Relaxed structures: In0.8125Ga0.1875As0.875Sb0.125/Al0.875Ga0.125As0.125Sb0.875 on InAs(001)

Each layer is strained to the substrate's lattice, and an alloy is one quasirandom cell.

Bulk Al0.875Ga0.125As0.125Sb0.875, strained in its (001) plane (14 Al, 2 As, 2 Ga and 14 Sb atoms), relaxed in r2SCAN+rVV10:
32
Lattice="8.6069 0 0 0 8.6069 0 0 0 12.2109" pbc="T T T"
Al 0.01 4.19 0.677
Al 0.101 0.1 0.767
Al 4.3 4.295 0.764
Al 4.19 0.013 0.855
Sb 6.47 0.016 2.249
As 2.126 0.031 2.261
Sb 2.134 4.286 2.273
Sb 6.478 4.288 2.261
Ga 2.154 2.063 3.737
Al 2.136 6.573 3.699
Al 6.453 2.143 3.81
Al 6.467 6.465 3.791
Sb 0.024 2.135 5.307
Sb 4.279 2.129 5.317
Sb 0.023 6.472 5.307
Sb 4.279 6.48 5.319
Al 0.018 4.303 6.842
Ga 4.301 0.016 6.89
Al 4.285 4.288 6.87
Al 0.004 8.606 6.862
Sb 2.142 0.019 8.418
Sb 6.466 0.02 8.415
Sb 2.134 4.277 8.426
Sb 6.473 4.278 8.423
Al 2.15 6.454 9.922
Al 6.458 6.469 9.947
Al 2.05 2.146 10.014
Al 6.564 2.13 10.034
As 0.02 2.123 11.479
Sb 4.291 2.129 11.467
Sb 0.019 6.472 11.486
Sb 4.285 6.48 11.483

A superlattice of the two layers (21 Al, 24 As, 8 Ga, 19 In and 24 Sb atoms), relaxed in r2SCAN:
96
Lattice="8.6069 0 0 0 8.6069 0 0 0 36.4123" pbc="T T T"
In 4.289 4.338 0.702
In 0.012 4.354 0.778
In 4.303 8.572 0.772
In 8.602 8.557 0.85
As 2.182 4.392 2.272
As 6.422 4.378 2.284
As 2.18 8.515 2.334
As 6.42 8.526 2.349
In 2.162 2.178 3.74
Ga 2.244 6.425 3.672
Ga 6.353 6.437 3.69
In 6.443 2.162 3.81
Sb 0.011 6.426 5.096
As 4.282 6.421 5.1
As 0.038 2.18 5.287
As 4.264 2.171 5.303
In 4.194 8.544 6.696
In 0.128 0.028 6.775
In 4.274 4.352 6.79
In 0.025 4.278 6.871
Sb 6.444 0.013 8.31
As 6.436 4.29 8.319
As 2.169 4.39 8.412
As 2.18 8.507 8.415
Ga 2.156 6.438 9.83
In 2.164 2.153 9.871
In 6.461 6.368 9.899
In 6.445 2.239 9.955
As 0.118 6.429 11.279
As 4.192 6.429 11.274
As 0.021 2.172 11.443
As 4.283 2.173 11.436
In 4.28 8.556 12.841
In 0.034 4.366 12.928
In 4.269 4.353 12.902
In 0.022 8.542 12.869
As 6.437 4.409 14.429
As 2.169 8.517 14.41
As 6.437 8.497 14.367
As 2.169 4.394 14.468
In 6.445 2.12 15.841
Ga 2.237 6.47 15.808
Ga 6.366 6.484 15.816
In 2.16 2.138 15.859
As 4.284 6.485 17.242
Sb 0.013 6.476 17.262
As 0.006 2.118 17.389
As 4.297 2.129 17.393
Al 4.295 4.331 18.578
Al 0 4.217 18.687
Al 4.21 8.588 18.679
Al 0.102 0.073 18.781
As 2.184 0.01 20.168
Sb 2.181 4.31 20.179
Sb 6.417 4.312 20.175
Sb 6.43 8.599 20.174
Ga 2.188 2.064 21.625
Al 2.171 6.575 21.626
Al 6.424 2.147 21.702
Al 6.437 6.463 21.731
Sb 0.026 2.139 23.174
Sb 4.281 2.132 23.248
Sb 0.027 6.472 23.202
Sb 4.277 6.481 23.277
Al 0.019 4.3 24.736
Al 0.004 0.007 24.753
Ga 4.3 0.025 24.825
Al 4.283 4.285 24.805
Sb 2.131 0.022 26.334
Sb 6.477 0.023 26.329
Sb 2.124 4.279 26.342
Sb 6.482 4.281 26.336
Al 2.146 6.456 27.843
Al 2.046 2.149 27.926
Al 6.566 2.134 27.944
Al 6.46 6.471 27.865
As 0.019 2.126 29.383
Sb 4.29 2.134 29.375
Sb 0.017 6.473 29.407
Sb 4.285 6.479 29.409
Al 0.008 4.183 30.797
Al 0.097 0.112 30.884
Al 4.298 4.287 30.905
Al 4.19 0.026 30.985
As 2.115 0.049 32.382
Sb 6.477 0.037 32.374
Sb 2.118 4.277 32.404
Sb 6.489 4.27 32.393
Al 2.117 6.583 33.8
Ga 2.129 2.063 33.898
Al 6.485 6.469 33.885
Al 6.47 2.141 33.979
Sb 4.281 6.487 35.338
Sb 4.275 2.123 35.44
Sb 0.019 6.489 35.412
Sb 0.021 2.122 35.514
